Relaxed structures from a DFT study of these cases:
- HfCl4 adsorbed on a full inhibitor layer of butylphosphonic acid (bound by BuPO3H2 + OH* → PC4H10O3* + H2O; 4.7 per nm²) on amorphous Ta2O5 with 4.7 OH per nm²
- the reaction [C4H9O3P]H* + HfCl4 → [C4H9O3P]HfCl3* + HCl at a full inhibitor layer of butylphosphonic acid (bound by BuPO3H2 + OH* → PC4H10O3* + H2O; 4.7 per nm²) on amorphous Ta2O5 with 4.7 OH per nm²
- HfCl4 adsorbed on a full inhibitor layer of butylphosphonic acid (bound by BuPO3H2 + OH* → PC4H10O3* + H2O; 4.7 per nm²), less one molecule per cell, on amorphous Ta2O5 with 4.7 OH per nm²
- the reaction [C4H9O3P]H* + HfCl4 → [C4H9O3P]HfCl3* + HCl at a full inhibitor layer of butylphosphonic acid (bound by BuPO3H2 + OH* → PC4H10O3* + H2O; 4.7 per nm²), less one molecule per cell, on amorphous Ta2O5 with 4.7 OH per nm²
- the reaction O-H* + HfCl4 → O-HfCl3* + HCl at a full inhibitor layer of butylphosphonic acid (bound by BuPO3H2 + OH* → PC4H10O3* + H2O; 4.7 per nm²), less one molecule per cell, on amorphous Ta2O5 with 4.7 OH per nm²

They can include metastable forms and reference structures, such as a clean host or a free molecule. Learned potentials proposed many of the starting structures, and made any amorphous part.

A slab (C24Cl4H66HfO78P6Ta24), relaxed in r2SCAN+rVV10 with the first 49 atoms held:
203
Lattice="11.1278 0 0 -0.443 11.4116 0 0 0 32.5" pbc="T T F"
H 3.724 9.519 6
H 2.882 7.387 6.176
O 2.842 9.295 6.318
O 2.924 6.495 6.567
H 0.595 9.244 6.573
H 1.854 0.684 7.546
O 0.745 9.534 7.479
H 6.773 5.905 7.679
O 9.882 7.999 7.74
O 7.698 6.181 7.752
O 4.599 10.291 7.785
O 2.536 0.328 8.125
O 4.84 5.154 8.054
Ta 2.679 9.712 8.248
Ta 3.183 6.081 8.387
O 7.596 0.341 8.471
O 9.711 10.951 8.577
H 5.228 4.593 8.747
O 1.61 5.16 8.701
O 10.525 2.332 8.774
O 10.202 5.142 8.752
Ta 9.133 6.652 8.841
O 3.209 7.957 8.753
Ta 5.841 0.005 9.033
O 1.934 2.64 8.963
Ta 10.502 9.309 9.037
O 4.866 1.625 9.154
Ta 9.224 1.087 9.33
Ta 0.371 3.85 9.551
O 7.918 2.576 9.663
O 1.227 9.525 9.707
Ta 3.028 1.444 9.814
O 8.508 8.423 9.819
O 3.427 10.754 9.916
O -0.254 7.551 10.129
O 3.652 5.793 10.381
O 8.093 5.995 10.474
O 5.946 4.169 10.618
O 5.814 10.594 10.649
Ta 7.89 4.029 10.814
O 9.86 3.814 10.904
O 9.649 0.663 11.041
O 5.704 8.032 10.97
O 10.435 9.963 11.014
O 1.763 1.004 11.234
O 3.557 2.826 11.165
O 1.224 3.877 11.188
Ta 7.494 7.897 11.373
O 2.809 8.551 11.393
Ta 0.795 8.446 11.533
Ta 4.302 4.597 11.567
Ta 4.347 9.543 11.611
Ta -0.265 11.366 12.271
O 1.309 6.799 12.408
O -0.07 1.978 12.53
O 10.037 7.963 12.53
O 8.035 3.667 12.62
O 7.599 9.346 12.611
Ta 1.987 2.602 12.684
O 3.743 11.01 12.693
O 0.876 9.872 12.82
O 7.71 6.702 12.939
Ta 10.06 3.5 13.001
O 2.876 4.608 12.971
O 5.4 5.3 12.98
O 10.494 5.347 13.19
O 4.859 8.726 13.298
O 9.509 11.114 13.539
O 1.621 0.783 13.709
O 3.57 2.19 13.653
O 0.864 3.676 13.885
Ta 1.41 5.671 13.91
Ta 9.672 6.989 14.048
Ta 3.443 0.338 14.312
Ta 6.648 5.711 14.31
Ta 8.199 10.01 14.335
O 2.906 6.85 14.567
O 9.369 3.049 14.672
O 0.197 7.066 14.828
Ta 4.059 8.209 14.923
O 8.534 5.55 14.974
O 8.658 8.354 15.024
O 3.132 9.827 14.973
O 5.132 0.9 15.165
O 5.826 7.091 15.235
O 6.616 10.519 15.186
O 6.586 4.148 15.406
O 1.36 5.081 15.918
O 7.62 1.86 15.992
O 9.168 10.798 16.006
O 2.759 0.65 16.25
Ta 8.323 3.716 16.164
Ta 6.422 0.52 16.437
O 10.194 4.248 16.749
H 6.492 7.526 16.738
O 4.219 8.174 16.93
P 0.375 4.956 17.073
O 7.837 5.294 17.433
O 4.346 11.051 17.432
P 8.823 10.594 17.474
P 3.352 0.166 17.577
O 6.957 7.643 17.613
H 8.364 8.51 17.624
O -0.03 6.345 17.662
H 0.703 7.033 17.682
O 7.354 10.955 17.737
H 0.209 0.176 17.923
H 1.062 2.932 17.865
O 1.886 8.062 17.914
O 9.09 9.114 17.911
H 1.874 9.56 17.95
O 6.153 1.677 18.124
P 3.342 7.71 18.108
O 8.324 2.947 18.161
O 1.966 10.537 18.24
C 1.142 3.929 18.308
O 3.449 6.156 18.262
H 3.84 2.341 18.4
H 2.199 4.185 18.365
P 7.19 6.268 18.372
C 10.414 0.091 18.504
H 4.402 5.902 18.467
H 10.023 1.105 18.64
C 3.297 1.478 18.788
H 2.247 1.761 18.868
O 5.868 5.772 18.932
P 7.155 2.427 19.003
H 9.268 6.951 19.279
H 6.11 4.417 19.382
H 4.039 9.541 19.424
H 10.516 4.08 19.57
H 5.077 8.145 19.634
C 4.032 8.46 19.58
H -0.34 9.861 19.617
C 0.476 3.996 19.685
C 8.305 6.661 19.708
O 6.388 3.517 19.797
C 10.259 10.793 19.834
H 8.316 0.584 19.977
H 4.891 0.846 20.078
H 0.802 6.091 20.062
H 1.285 0.582 20.232
C 3.826 1.067 20.16
H 0.653 3.049 20.206
H 8.46 5.7 20.218
H 7.647 8.663 20.17
H 9.326 10.498 20.33
C 7.731 1.415 20.364
H 3.342 0.139 20.483
C 1.007 5.133 20.55
H 2.098 5.048 20.607
C 7.766 7.703 20.685
H 2.217 8.339 20.739
C 0.411 0.228 20.778
H 6.827 0.976 20.8
H 3.968 3.104 20.835
C 3.276 8.077 20.849
H 9.428 2.584 21.012
H 3.309 6.99 20.981
H 6.77 7.402 21.023
H 10.978 1.118 21.076
C 3.588 2.148 21.209
C 8.491 2.205 21.432
H 2.509 2.274 21.354
H 9.654 8.226 21.572
H 7.907 3.084 21.723
H 1.031 10.011 21.717
H 10.452 5.148 21.92
C 8.667 7.882 21.9
C 0.417 5.119 21.952
H 3.795 9.835 21.977
C 0.422 10.871 22.009
C 3.846 8.747 22.094
H 4.91 8.5 22.178
Cl 5.447 5.313 22.332
H 9.24 0.417 22.367
H 8.826 6.908 22.377
H 7.847 9.816 22.437
C 4.252 1.818 22.537
H 5.341 1.865 22.457
H 0.705 4.212 22.49
H 0.756 5.975 22.541
H 10.698 10.492 22.582
H 1.464 0.082 22.677
C 8.779 1.362 22.67
H 3.983 0.815 22.881
C 8.071 8.855 22.907
H 7.83 1.096 23.149
H 10.676 2.242 23.23
H 3.938 2.512 23.322
H 7.134 8.466 23.315
H 2.061 8.609 23.324
C 3.116 8.326 23.361
H 3.143 7.237 23.479
C 9.687 2.071 23.663
H 8.745 9.04 23.746
H 9.279 3.045 23.946
H 3.553 8.774 24.254
H 9.818 1.486 24.575
Hf 5.152 4.99 24.589
Cl 2.932 4.626 25.098
Cl 6.446 3.216 25.289
Cl 5.885 6.873 25.691

A slab (C24Cl4H66HfO78P6Ta24), relaxed in r2SCAN+rVV10 with the first 49 atoms held:
203
Lattice="11.1278 0 0 -0.443 11.4116 0 0 0 32.5" pbc="T T F"
H 3.724 9.519 6
H 2.882 7.387 6.176
O 2.842 9.295 6.318
O 2.924 6.495 6.567
H 0.595 9.244 6.573
H 1.854 0.684 7.546
O 0.745 9.534 7.479
H 6.773 5.905 7.679
O 9.882 7.999 7.74
O 7.698 6.181 7.752
O 4.599 10.291 7.785
O 2.536 0.328 8.125
O 4.84 5.154 8.054
Ta 2.679 9.712 8.248
Ta 3.183 6.081 8.387
O 7.596 0.341 8.471
O 9.711 10.951 8.577
H 5.228 4.593 8.747
O 1.61 5.16 8.701
O 10.525 2.332 8.774
O 10.202 5.142 8.752
Ta 9.133 6.652 8.841
O 3.209 7.957 8.753
Ta 5.841 0.005 9.033
O 1.934 2.64 8.963
Ta 10.502 9.309 9.037
O 4.866 1.625 9.154
Ta 9.224 1.087 9.33
Ta 0.371 3.85 9.551
O 7.918 2.576 9.663
O 1.227 9.525 9.707
Ta 3.028 1.444 9.814
O 8.508 8.423 9.819
O 3.427 10.754 9.916
O -0.254 7.551 10.129
O 3.652 5.793 10.381
O 8.093 5.995 10.474
O 5.946 4.169 10.618
O 5.814 10.594 10.649
Ta 7.89 4.029 10.814
O 9.86 3.814 10.904
O 9.649 0.663 11.041
O 5.704 8.032 10.97
O 10.435 9.963 11.014
O 1.763 1.004 11.234
O 3.557 2.826 11.165
O 1.224 3.877 11.188
Ta 7.494 7.897 11.373
O 2.809 8.551 11.393
Ta 0.794 8.445 11.534
Ta 4.302 4.597 11.567
Ta 4.347 9.543 11.612
Ta -0.264 11.366 12.27
O 1.309 6.799 12.409
O -0.068 1.979 12.53
O 10.039 7.965 12.531
O 8.037 3.668 12.621
O 7.598 9.348 12.609
Ta 1.988 2.603 12.684
O 3.742 11.01 12.694
O 0.876 9.873 12.82
O 7.712 6.702 12.94
Ta 10.063 3.502 12.999
O 2.876 4.609 12.971
O 5.401 5.304 12.977
O 10.492 5.349 13.192
O 4.859 8.726 13.299
O 9.509 11.117 13.539
O 1.622 0.784 13.71
O 3.57 2.19 13.654
O 0.865 3.679 13.885
Ta 1.41 5.672 13.912
Ta 9.672 6.991 14.05
Ta 3.442 0.338 14.313
Ta 6.649 5.709 14.309
Ta 8.198 10.014 14.332
O 2.906 6.851 14.567
O 9.375 3.054 14.673
O 0.198 7.067 14.828
Ta 4.059 8.209 14.924
O 8.533 5.558 14.984
O 8.655 8.357 15.022
O 3.133 9.827 14.973
O 5.131 0.902 15.165
O 5.822 7.085 15.239
O 6.616 10.523 15.184
O 6.591 4.142 15.393
O 1.362 5.085 15.922
O 7.624 1.861 15.984
O 9.169 10.796 16.005
Ta 8.327 3.712 16.164
O 2.761 0.645 16.252
Ta 6.423 0.525 16.435
O 10.191 4.266 16.748
H 6.476 7.495 16.731
O 4.212 8.18 16.931
P 0.374 4.968 17.076
O 7.807 5.263 17.447
O 4.355 11.062 17.439
P 8.821 10.585 17.47
P 3.358 0.172 17.582
O 6.938 7.618 17.609
H 8.334 8.503 17.612
O -0.027 6.361 17.659
H 0.712 7.041 17.697
O 7.354 10.961 17.733
H 1.098 2.953 17.849
H 0.214 0.151 17.915
O 9.066 9.1 17.899
O 1.898 8.061 17.953
H 1.891 9.56 17.973
O 6.161 1.701 18.117
P 3.356 7.705 18.121
O 8.36 2.919 18.157
C 1.133 3.943 18.315
O 3.466 6.151 18.262
O 1.979 10.541 18.251
H 3.825 2.36 18.375
H 2.18 4.228 18.411
P 7.179 6.253 18.383
C 10.425 0.061 18.506
H 4.416 5.894 18.485
H 10.042 1.074 18.663
C 3.297 1.495 18.781
H 2.244 1.765 18.865
P 7.188 2.411 19.003
O 5.869 5.76 18.972
H 9.264 6.964 19.256
H 6.148 4.392 19.421
H 10.463 3.976 19.519
H 3.949 9.533 19.48
H 5.14 8.25 19.565
C 4.066 8.452 19.585
H -0.333 9.803 19.579
C 0.422 3.955 19.669
C 8.31 6.662 19.698
O 6.461 3.506 19.83
C 10.282 10.738 19.82
H 8.299 0.515 19.929
H 4.91 0.903 20.066
H 0.585 6.059 20.103
H 1.33 0.499 20.213
C 3.843 1.113 20.155
H 0.638 3.012 20.184
H 8.484 5.705 20.208
H 7.638 8.659 20.178
C 7.743 1.354 20.339
H 9.353 10.447 20.324
H 3.374 0.185 20.499
C 0.852 5.107 20.571
H 1.945 5.104 20.652
C 7.77 7.696 20.684
C 0.462 0.142 20.767
H 6.827 0.933 20.768
H 3.98 3.162 20.797
H 2.338 8.037 20.812
C 3.429 7.947 20.878
H 9.477 2.453 21.013
H 3.64 6.879 20.998
H 6.779 7.382 21.027
H 11.045 1.03 21.096
C 3.605 2.21 21.188
H 2.525 2.335 21.333
C 8.532 2.086 21.426
H 9.639 8.293 21.566
H 7.974 2.972 21.748
H 1.07 9.884 21.65
H 10.27 4.953 21.9
C 8.683 7.866 21.891
C 0.234 5.01 21.957
H 3.716 9.771 21.981
C 0.487 10.751 21.972
C 3.927 8.702 22.105
H 5.018 8.613 22.162
H 9.236 0.246 22.288
H 8.919 6.88 22.303
H 5.363 1.902 22.418
C 4.274 1.907 22.521
H 0.577 4.111 22.478
C 8.801 1.191 22.63
Cl 6.016 5.224 22.617
H 0.488 5.872 22.578
H 7.742 9.7 22.571
H -0.358 10.381 22.56
H 1.115 11.35 22.635
H 3.971 0.929 22.905
C 8.054 8.732 22.972
H 7.845 0.932 23.101
H 10.72 2.001 23.221
H 4.021 2.654 23.276
C 3.294 8.195 23.392
H 2.208 8.32 23.37
H 7.157 8.255 23.381
H 3.5 7.13 23.534
C 9.728 1.833 23.649
H 8.74 8.916 23.801
H 9.35 2.805 23.975
H 3.674 8.727 24.267
H 9.847 1.208 24.535
Hf 6.752 5.029 24.786
Cl 8.967 5.642 24.951
Cl 6.516 2.839 25.451
Cl 5.481 6.391 26.136

A slab (C24H66O78P6Ta24), relaxed in r2SCAN+rVV10 with the first 49 atoms held:
198
Lattice="11.1278 0 0 -0.443 11.4116 0 0 0 32.5" pbc="T T F"
H 3.724 9.519 6
H 2.882 7.387 6.176
O 2.842 9.295 6.318
O 2.924 6.495 6.567
H 0.595 9.244 6.573
H 1.854 0.684 7.546
O 0.745 9.534 7.479
H 6.773 5.905 7.679
O 9.882 7.999 7.74
O 7.698 6.181 7.752
O 4.599 10.291 7.785
O 2.536 0.328 8.125
O 4.84 5.154 8.054
Ta 2.679 9.712 8.248
Ta 3.183 6.081 8.387
O 7.596 0.341 8.471
O 9.711 10.951 8.577
H 5.228 4.593 8.747
O 1.61 5.16 8.701
O 10.525 2.332 8.774
O 10.202 5.142 8.752
Ta 9.133 6.652 8.841
O 3.209 7.957 8.753
Ta 5.841 0.005 9.033
O 1.934 2.64 8.963
Ta 10.502 9.309 9.037
O 4.866 1.625 9.154
Ta 9.224 1.087 9.33
Ta 0.371 3.85 9.551
O 7.918 2.576 9.663
O 1.227 9.525 9.707
Ta 3.028 1.444 9.814
O 8.508 8.423 9.819
O 3.427 10.754 9.916
O -0.254 7.551 10.129
O 3.652 5.793 10.381
O 8.093 5.995 10.474
O 5.946 4.169 10.618
O 5.814 10.594 10.649
Ta 7.89 4.029 10.814
O 9.86 3.814 10.904
O 9.649 0.663 11.041
O 5.704 8.032 10.97
O 10.435 9.963 11.014
O 1.763 1.004 11.234
O 3.557 2.826 11.165
O 1.224 3.877 11.188
Ta 7.494 7.897 11.373
O 2.809 8.551 11.393
Ta 0.793 8.445 11.534
Ta 4.302 4.594 11.565
Ta 4.341 9.548 11.605
Ta -0.26 11.365 12.269
O 1.317 6.807 12.418
O -0.067 1.976 12.541
O 10.046 7.965 12.532
O 8.037 3.656 12.619
O 7.595 9.348 12.61
Ta 1.989 2.604 12.688
O 3.74 11.01 12.704
O 0.88 9.874 12.819
O 7.712 6.703 12.934
Ta 10.06 3.502 13.008
O 2.876 4.613 12.972
O 5.408 5.272 12.98
O 10.507 5.348 13.18
O 4.84 8.727 13.289
O 9.512 11.111 13.534
O 1.637 0.781 13.718
O 3.577 2.196 13.657
O 0.869 3.676 13.89
Ta 1.411 5.671 13.914
Ta 9.672 6.986 14.046
Ta 3.458 0.349 14.326
Ta 6.643 5.717 14.308
Ta 8.204 10.007 14.331
O 2.897 6.866 14.585
O 9.379 3.075 14.688
O 0.191 7.052 14.842
O 8.545 5.537 14.947
Ta 4.08 8.204 14.92
O 8.659 8.351 15.018
O 3.184 9.846 15.024
O 5.158 0.93 15.162
O 5.804 7.098 15.169
O 6.633 10.541 15.189
O 6.578 4.18 15.451
O 1.373 5.072 15.922
O 7.652 1.897 16.015
O 9.191 10.79 15.994
Ta 8.327 3.771 16.173
O 2.802 0.689 16.281
Ta 6.448 0.556 16.43
O 10.202 4.261 16.782
O 4.34 8.119 16.964
P 0.405 4.937 17.089
H 6.038 7.822 17.324
O 7.881 5.459 17.376
O 4.386 11.056 17.435
P 8.843 10.595 17.46
P 3.393 0.172 17.597
O 0.037 6.32 17.716
H 0.759 7.013 17.678
H 8.277 8.552 17.68
O 7.387 10.999 17.735
H 1.093 2.884 17.832
O 1.952 8.063 17.822
H 0.294 0.012 17.938
O 6.868 7.728 17.851
O 9.062 9.108 17.9
H 1.922 9.562 17.895
O 6.139 1.709 18.113
P 3.382 7.696 18.111
O 8.244 3.08 18.186
O 2.007 10.52 18.228
C 1.183 3.875 18.288
H 2.243 4.122 18.328
O 3.455 6.146 18.301
P 7.185 6.276 18.418
C 10.472 0.048 18.477
H 10.175 1.101 18.529
H 3.872 2.31 18.55
H 4.401 5.864 18.503
C 3.326 1.424 18.876
O 5.878 5.691 18.931
H 2.273 1.696 18.965
P 7.127 2.444 19.02
H 9.221 7.035 19.339
H 4.243 9.517 19.342
H 6.085 4.375 19.452
H 10.586 4.03 19.595
C 4.061 8.466 19.579
C 0.547 3.928 19.68
H 5.043 8.005 19.722
H 10.701 9.852 19.727
C 8.307 6.612 19.767
O 6.336 3.468 19.877
C 10.176 10.802 19.858
H 8.843 1.164 20.017
H 7.292 0.376 20.132
H 0.962 6.006 20.059
H 4.897 0.675 20.156
C 3.833 0.919 20.229
H 0.72 2.971 20.183
H 8.581 5.63 20.171
C 7.8 1.334 20.272
H 9.191 10.545 20.266
H 7.411 8.465 20.4
H 1.235 0.467 20.468
H 2.876 11.395 20.479
H 2.206 4.906 20.618
C 1.12 5.041 20.55
H 2.278 8.855 20.73
C 7.708 7.509 20.848
C 3.223 8.311 20.845
C 0.239 0.251 20.861
H 10.859 1.215 20.967
H 2.961 7.259 20.996
H 4.216 2.815 21.167
H 6.793 7.047 21.235
H 2.562 2.255 21.337
C 3.607 1.925 21.354
H 8.37 3.822 21.387
H 9.583 8.228 21.613
C 7.694 1.813 21.722
H 6.66 2.08 21.95
H 9.643 2.716 21.861
C 0.512 5.062 21.944
H 10.558 5.206 21.893
H 4.258 9.871 21.905
C 8.665 7.776 22.003
C 8.601 2.989 22.058
H 4.927 8.273 22.142
C 3.983 8.822 22.065
H 0.443 10.046 22.148
C -0.094 10.995 22.223
H 7.952 0.969 22.374
H 0.692 4.119 22.47
H 8.96 6.824 22.458
H 0.926 5.869 22.552
H 7.732 9.633 22.621
H 10.044 10.779 22.632
C 3.927 1.339 22.723
H 4.96 0.987 22.774
H 0.878 0.214 22.941
H 3.283 0.482 22.939
C 8.042 8.679 23.059
H 2.276 9.258 23.33
C 3.203 8.682 23.363
H 3.787 2.073 23.519
C 8.449 3.438 23.503
H 2.936 7.638 23.546
H 7.154 8.216 23.495
H 7.425 3.764 23.704
H 9.118 4.268 23.738
H 8.739 8.894 23.871
H 8.677 2.622 24.193
H 3.782 9.034 24.218

A slab (C24H66O78P6Ta24), relaxed in r2SCAN+rVV10 with the first 49 atoms held:
198
Lattice="11.1278 0 0 -0.443 11.4116 0 0 0 32.5" pbc="T T F"
H 3.724 9.519 6
H 2.882 7.387 6.176
O 2.842 9.295 6.318
O 2.924 6.495 6.567
H 0.595 9.244 6.573
H 1.854 0.684 7.546
O 0.745 9.534 7.479
H 6.773 5.905 7.679
O 9.882 7.999 7.74
O 7.698 6.181 7.752
O 4.599 10.291 7.785
O 2.536 0.328 8.125
O 4.84 5.154 8.054
Ta 2.679 9.712 8.248
Ta 3.183 6.081 8.387
O 7.596 0.341 8.471
O 9.711 10.951 8.577
H 5.228 4.593 8.747
O 1.61 5.16 8.701
O 10.525 2.332 8.774
O 10.202 5.142 8.752
Ta 9.133 6.652 8.841
O 3.209 7.957 8.753
Ta 5.841 0.005 9.033
O 1.934 2.64 8.963
Ta 10.502 9.309 9.037
O 4.866 1.625 9.154
Ta 9.224 1.087 9.33
Ta 0.371 3.85 9.551
O 7.918 2.576 9.663
O 1.227 9.525 9.707
Ta 3.028 1.444 9.814
O 8.508 8.423 9.819
O 3.427 10.754 9.916
O -0.254 7.551 10.129
O 3.652 5.793 10.381
O 8.093 5.995 10.474
O 5.946 4.169 10.618
O 5.814 10.594 10.649
Ta 7.89 4.029 10.814
O 9.86 3.814 10.904
O 9.649 0.663 11.041
O 5.704 8.032 10.97
O 10.435 9.963 11.014
O 1.763 1.004 11.234
O 3.557 2.826 11.165
O 1.224 3.877 11.188
Ta 7.494 7.897 11.373
O 2.809 8.551 11.393
Ta 0.795 8.446 11.533
Ta 4.302 4.597 11.567
Ta 4.347 9.543 11.612
Ta -0.265 11.366 12.271
O 1.309 6.798 12.406
O -0.069 1.978 12.529
O 10.039 7.964 12.53
O 8.037 3.667 12.62
O 7.599 9.347 12.61
Ta 1.988 2.602 12.684
O 3.742 11.009 12.693
O 0.877 9.874 12.819
O 7.71 6.702 12.939
Ta 10.063 3.502 12.999
O 2.876 4.607 12.97
O 5.4 5.304 12.979
O 10.494 5.349 13.19
O 4.861 8.726 13.298
O 9.51 11.115 13.542
O 1.622 0.784 13.709
O 3.571 2.189 13.653
O 0.865 3.677 13.885
Ta 1.41 5.672 13.909
Ta 9.672 6.99 14.049
Ta 3.442 0.338 14.313
Ta 6.649 5.71 14.31
Ta 8.198 10.011 14.335
O 2.906 6.851 14.561
O 9.376 3.049 14.671
O 0.198 7.068 14.827
Ta 4.06 8.208 14.923
O 8.533 5.554 14.979
O 8.653 8.353 15.022
O 3.134 9.826 14.973
O 5.131 0.901 15.165
O 5.824 7.086 15.241
O 6.617 10.523 15.186
O 6.59 4.141 15.394
O 1.365 5.087 15.919
O 7.625 1.859 15.984
O 9.169 10.786 16.011
Ta 8.327 3.712 16.161
O 2.76 0.646 16.251
Ta 6.422 0.525 16.436
O 10.193 4.266 16.742
H 6.477 7.499 16.745
O 4.207 8.171 16.929
P 0.377 4.965 17.072
O 7.813 5.27 17.437
O 4.352 11.062 17.439
P 8.818 10.583 17.478
P 3.355 0.174 17.582
O 6.937 7.618 17.624
H 8.322 8.503 17.635
O -0.023 6.356 17.663
H 0.714 7.038 17.701
O 7.351 10.961 17.735
H 1.082 2.942 17.841
H 0.212 0.147 17.92
O 9.058 9.099 17.916
O 1.896 8.068 17.963
H 1.889 9.561 17.979
O 6.161 1.703 18.118
P 3.354 7.709 18.126
O 8.357 2.925 18.156
C 1.139 3.932 18.302
O 3.456 6.156 18.278
O 1.976 10.544 18.252
H 3.829 2.36 18.375
H 2.191 4.202 18.38
P 7.177 6.243 18.384
C 10.423 0.062 18.51
H 4.407 5.894 18.489
H 10.042 1.077 18.661
C 3.298 1.496 18.78
H 2.246 1.77 18.865
P 7.188 2.412 19.004
O 5.862 5.746 18.958
H 9.242 6.987 19.271
H 6.14 4.386 19.42
H 3.983 9.549 19.449
H 10.491 4 19.538
H 5.151 8.25 19.55
C 4.081 8.469 19.575
H -0.337 9.809 19.591
C 0.452 3.962 19.669
C 8.305 6.632 19.709
O 6.461 3.506 19.834
C 10.278 10.745 19.827
H 8.308 0.52 19.932
H 4.906 0.885 20.063
H 0.652 6.064 20.091
H 1.328 0.504 20.217
C 3.843 1.113 20.154
H 0.661 3.017 20.184
H 8.522 5.661 20.173
C 7.748 1.358 20.34
H 7.52 8.565 20.261
H 9.348 10.456 20.332
H 3.36 0.195 20.504
C 0.92 5.11 20.555
H 2.014 5.093 20.606
C 7.742 7.605 20.743
C 0.459 0.152 20.771
H 6.833 0.934 20.768
H 4.014 3.162 20.777
H 2.361 8.089 20.826
C 3.453 8.003 20.886
H 9.476 2.466 21.014
H 3.668 6.939 21.037
H 11.044 1.044 21.096
H 6.792 7.216 21.125
C 3.628 2.22 21.18
H 2.551 2.363 21.331
C 8.53 2.1 21.425
H 9.634 8.259 21.523
H 7.969 2.984 21.741
H 1.06 9.894 21.663
H 10.375 4.985 21.932
C 8.699 7.835 21.906
H 3.722 9.861 21.932
C 0.339 5.024 21.959
C 0.479 10.765 21.98
H 5.056 8.742 22.111
C 3.962 8.802 22.08
H 9.265 0.281 22.307
H 5.386 1.865 22.392
H 8.962 6.871 22.354
C 4.301 1.921 22.512
H 0.685 4.122 22.47
H 7.77 9.693 22.525
C 8.797 1.213 22.636
H 0.627 5.884 22.568
H -0.368 10.4 22.568
H 1.109 11.364 22.642
H 3.962 0.965 22.921
C 8.098 8.748 22.964
H 7.839 0.929 23.086
H 10.669 2.103 23.26
H 4.091 2.695 23.252
C 3.376 8.318 23.398
H 7.223 8.284 23.428
H 2.287 8.408 23.398
H 3.618 7.266 23.571
C 9.682 1.887 23.674
H 8.812 8.978 23.757
H 9.25 2.834 24.006
H 3.757 8.892 24.244
H 9.821 1.254 24.552
